Relaxed surfaces of CsBiS2 (P21/c)

Miller indices refer to the conventional cell with roughly a = 8.0 Å, b = 9.6 Å, c = 7.4 Å, beta = 102.1°. A slab's termination, or an adsorbate's site, needn't be the most stable one. Unless it was free, the lattice is the bulk crystal's, which may come from another functional.

A (100) slab (8 Bi, 8 Cs and 16 S atoms), relaxed in r2SCAN:
32
Lattice="7.4122 0 0 0 9.6105 0 0 0 29.922" pbc="T T F"
Cs 1.067 5.337 8.422
Cs 4.773 9.079 8.422
S 2.9 2.435 8.626
S 6.607 2.37 8.626
S 4.768 5.732 9.588
S 1.062 8.684 9.588
Bi 1.196 1.524 10.282
Bi 4.902 3.282 10.282
Bi 6.661 6.484 11.772
Bi 2.955 7.932 11.772
S 3.407 0.767 12.228
S 7.114 4.038 12.228
S 4.897 7.046 13.535
S 1.191 7.37 13.535
Cs 6.637 0.72 13.884
Cs 2.931 4.085 13.884
Cs 6.877 5.525 16.038
Cs 3.17 8.891 16.038
S 1.204 2.24 16.387
S 4.91 2.565 16.387
S 2.694 5.572 17.694
S 6.4 8.844 17.694
Bi 6.853 1.679 18.15
Bi 3.146 3.127 18.15
Bi 4.905 6.329 19.64
Bi 1.199 8.087 19.64
S 1.333 0.926 20.334
S 5.039 3.879 20.334
S 3.201 7.241 21.296
S 6.907 7.175 21.296
Cs 5.034 0.531 21.5
Cs 1.328 4.274 21.5

A (100) slab (8 Bi, 8 Cs and 16 S atoms), relaxed in r2SCAN:
32
Lattice="7.4122 0 0 0 9.6105 0 0 0 30.6126" pbc="T T F"
Bi 1.026 6.145 8.211
Bi 4.732 8.271 8.211
S 4.738 0.838 9.223
S 1.031 3.968 9.223
S 2.875 7.216 9.697
S 6.581 7.2 9.697
Cs 1.015 0.731 10.294
Cs 4.721 4.074 10.294
Cs 1.067 5.468 12.476
Cs 4.773 8.947 12.476
S 2.841 2.379 12.919
S 6.548 2.426 12.919
S 4.615 5.65 13.911
S 0.909 8.766 13.911
Bi 1.117 1.584 14.62
Bi 4.823 3.221 14.62
Bi 6.656 6.389 15.993
Bi 2.95 8.026 15.993
S 3.158 0.844 16.701
S 6.864 3.961 16.701
S 1.226 7.232 17.693
S 4.932 7.184 17.693
Cs 6.706 0.663 18.136
Cs 3 4.142 18.136
Cs 6.759 5.536 20.319
Cs 3.052 8.88 20.319
S 1.192 2.395 20.915
S 4.898 2.411 20.915
S 3.036 5.643 21.389
S 6.742 8.773 21.389
Bi 6.748 1.34 22.401
Bi 3.041 3.466 22.401

A (110) slab (8 Bi, 8 Cs and 16 S atoms), relaxed in r2SCAN:
32
Lattice="7.4122 0 0 -1.6724 12.3673 0 0 0 29.2205" pbc="T T F"
Cs 2.997 10.108 8.496
S 3.118 6.755 9.334
Bi 3.037 4.386 10.048
S 4.498 0.986 10.249
Cs -0.601 7.19 10.423
Bi 6.624 2.597 11.08
S 4.947 10.222 11.205
S 1.226 10.105 11.322
S 1.244 4.533 11.839
S 5 4.48 11.79
Bi 3.168 11.776 12.203
Cs 3.144 7.471 12.817
Bi -0.539 10.632 13.075
S 6.811 1.459 13.292
S -0.79 8.301 14.046
Cs 2.988 2.473 14.184
Cs -0.593 4.756 15.036
S 1.513 11.296 15.175
S 2.996 5.77 15.929
Bi 1.262 8.964 16.145
Cs 4.991 12.126 16.403
Bi 4.967 7.82 17.018
S 1.151 2.696 17.381
S 4.807 2.749 17.431
S -0.503 9.492 17.898
S 3.188 9.375 18.015
Bi 3.183 4.632 18.141
Cs 2.996 0.039 18.797
S 5.31 6.243 18.972
Bi 6.77 2.843 19.173
S 6.689 0.474 19.886
Cs 5.137 9.488 20.724

A (20-1) slab (12 Bi, 12 Cs and 24 S atoms), relaxed in r2SCAN with the first 16 atoms held:
48
Lattice="9.6105 0 0 0 15.2828 0 0 0 27.0201" pbc="T T F"
S 2.429 2.005 11.995
S 8.766 4.039 11.965
Cs 8.95 0.224 12.47
Bi 1.588 4.589 12.456
Bi 8.023 6.84 12.676
Cs 0.66 11.205 12.662
S 7.182 9.425 13.137
S 0.845 7.39 13.167
S 5.65 0.85 13.853
S 2.377 14.098 13.883
Bi 3.218 1.4 14.344
Cs 5.466 12.318 14.358
Cs 4.145 8.016 14.55
Bi 6.393 3.651 14.564
S 7.234 6.235 15.025
S 3.961 4.201 15.055
S 2.576 8.268 8.041
Cs 9.066 6.443 8.727
Bi 1.802 10.689 8.801
Cs 0.707 1.915 9.048
Bi 8.066 13.471 9.007
S 7.233 0.52 9.287
S 0.889 13.667 9.619
S 9.178 9.621 9.67
S 2.401 5.083 10.074
S 5.787 7.121 10.23
Bi 3.318 7.663 10.409
Cs 5.514 3.362 10.662
Bi 6.764 10.045 10.702
S 3.483 10.687 10.685
Cs 4.162 14.317 10.799
S 7.178 12.609 11.304
S 2.373 10.914 15.717
Cs 8.967 9.205 16.222
S 8.289 12.836 16.335
Bi 1.959 13.478 16.319
Cs 0.708 4.878 16.358
Bi 8.123 0.577 16.612
S 0.982 1.119 16.79
S 7.206 3.157 16.946
S 5.694 9.856 17.401
S 4.373 13.902 17.35
S 2.427 7.72 17.733
Cs 5.512 6.325 17.972
Bi 3.261 10.052 18.013
Bi 6.608 12.833 18.219
Cs 4.261 1.796 18.293
S 7.381 15.255 18.979

A (10-2) slab (12 Bi, 12 Cs and 24 S atoms), relaxed in r2SCAN with the first 16 atoms held:
48
Lattice="9.6105 0 0 0 16.0903 0 0 0 26.3115" pbc="T T F"
S 2.377 4.071 11.776
S 2.429 12.116 11.776
Bi 8.023 7.048 12.442
S 0.845 7.785 12.403
Bi 6.393 15.093 12.442
S 3.961 15.83 12.403
Cs 0.66 1.157 12.945
Cs 4.145 9.202 12.945
Cs 5.466 3.141 13.367
Cs 8.95 11.186 13.367
S 8.766 4.558 13.908
Bi 1.588 5.295 13.87
S 5.65 12.603 13.908
Bi 3.218 13.34 13.87
S 7.182 0.227 14.536
S 7.234 8.272 14.536
S 2.081 5.444 8.25
S 2.724 13.489 8.25
Cs 3.907 2.439 9.042
Bi 6.107 7.799 8.967
Cs 0.898 10.485 9.042
Bi 8.308 15.844 8.967
S 0.862 0.915 9.289
S 3.943 8.96 9.289
Cs 8.965 4.029 9.892
Cs 5.45 12.075 9.892
S 5.609 5.665 10.324
Bi 2.925 6.372 10.306
S 8.807 13.71 10.324
Bi 1.881 14.417 10.306
S 6.976 1.086 10.697
S 7.44 9.131 10.697
S 2.17 3.212 15.614
S 2.635 11.257 15.614
Bi 6.686 5.971 16.005
S 4.002 6.678 15.988
Bi 7.73 14.016 16.005
S 0.804 14.723 15.988
Cs 4.16 0.268 16.419
Cs 0.645 8.314 16.419
S 5.667 3.383 17.022
S 8.749 11.428 17.022
Cs 8.713 1.858 17.27
Bi 3.503 4.544 17.345
Cs 5.703 9.903 17.27
Bi 1.302 12.589 17.345
S 7.529 6.899 18.062
S 6.887 14.944 18.062
